Relaxed point defects in PtSnTe (Pca21)

Each is one defect in a periodic cell, named by the atoms that it adds and removes. Nearby atoms may have rearranged, and its site needn't be the most stable one. Unless it was free, the lattice is the bulk crystal's, which may come from another functional.

One Pt vacancy (Pt23Sn24Te24), relaxed in r2SCAN:
71
Lattice="6.542 6.567 -6.5274 -6.542 -6.567 -6.5274 -26.1679 -6.567 0" pbc="T T T"
Te -15.549 -4.114 -12.259
Sn -25.258 -5.773 -10.668
Sn -18.78 -5.784 -10.658
Sn -22.04 -7.342 -10.643
Sn -8.975 -0.785 -10.631
Sn -2.455 -0.753 -10.633
Pt -26.203 -8.155 -9.828
Pt -16.388 -4.951 -9.8
Pt -22.897 -4.93 -9.796
Pt -13.123 -1.602 -9.796
Pt -6.584 -1.617 -9.787
Te -23.721 -8.987 -8.999
Te -20.432 -4.113 -8.99
Te -13.903 -4.123 -8.998
Te -17.164 -2.442 -9.008
Te -10.638 -2.434 -8.988
Te -4.116 -2.426 -8.978
Te -0.815 2.447 -9.04
Te -7.394 -4.168 -8.917
Sn -20.462 -7.342 -7.376
Sn -13.927 -7.332 -7.381
Sn -23.732 -5.766 -7.382
Sn -17.197 -5.785 -7.38
Sn -10.635 -5.712 -7.364
Sn -13.925 -0.774 -7.379
Sn -0.864 -0.758 -7.409
Sn -10.655 0.781 -7.376
Sn -4.133 0.805 -7.389
Sn -7.371 -0.816 -7.344
Pt 0.028 1.629 -6.567
Pt -22.869 -8.158 -6.535
Pt -16.33 -8.17 -6.525
Pt -19.601 -4.949 -6.526
Pt -13.066 -4.941 -6.531
Pt -16.309 -1.644 -6.525
Pt -9.803 -1.612 -6.519
Pt -3.265 -1.579 -6.534
Pt -13.065 1.625 -6.538
Pt -6.532 1.619 -6.533
Pt 3.301 4.992 -6.535
Te -25.355 -8.985 -5.763
Te -28.634 -10.674 -5.73
Te -18.816 -9.001 -5.726
Te -22.086 -4.109 -5.705
Te -15.539 -4.144 -5.722
Te -8.948 -4.095 -5.717
Te -5.707 -2.457 -5.674
Te -18.8 -2.448 -5.737
Te -12.278 -2.426 -5.731
Te -2.452 2.455 -5.749
Te 0.82 4.148 -5.725
Sn -22.067 -7.329 -4.115
Sn -18.792 -5.782 -4.109
Sn -12.259 -5.782 -4.121
Sn -8.97 -0.776 -4.117
Sn -2.438 -0.758 -4.141
Sn -5.694 0.794 -4.135
Sn 0.798 0.835 -4.123
Pt -26.18 -8.17 -3.325
Pt -16.394 -4.951 -3.264
Pt -9.873 -4.934 -3.28
Pt -13.111 -1.604 -3.267
Pt -6.566 -1.574 -3.265
Pt -3.294 1.63 -3.29
Pt -22.968 -4.951 -3.239
Te -20.463 -4.114 -2.468
Te -13.912 -4.126 -2.463
Te -10.631 -2.427 -2.464
Te -4.083 -2.407 -2.463
Sn -27.024 -7.431 -0.943
Sn -23.756 -5.852 -0.795
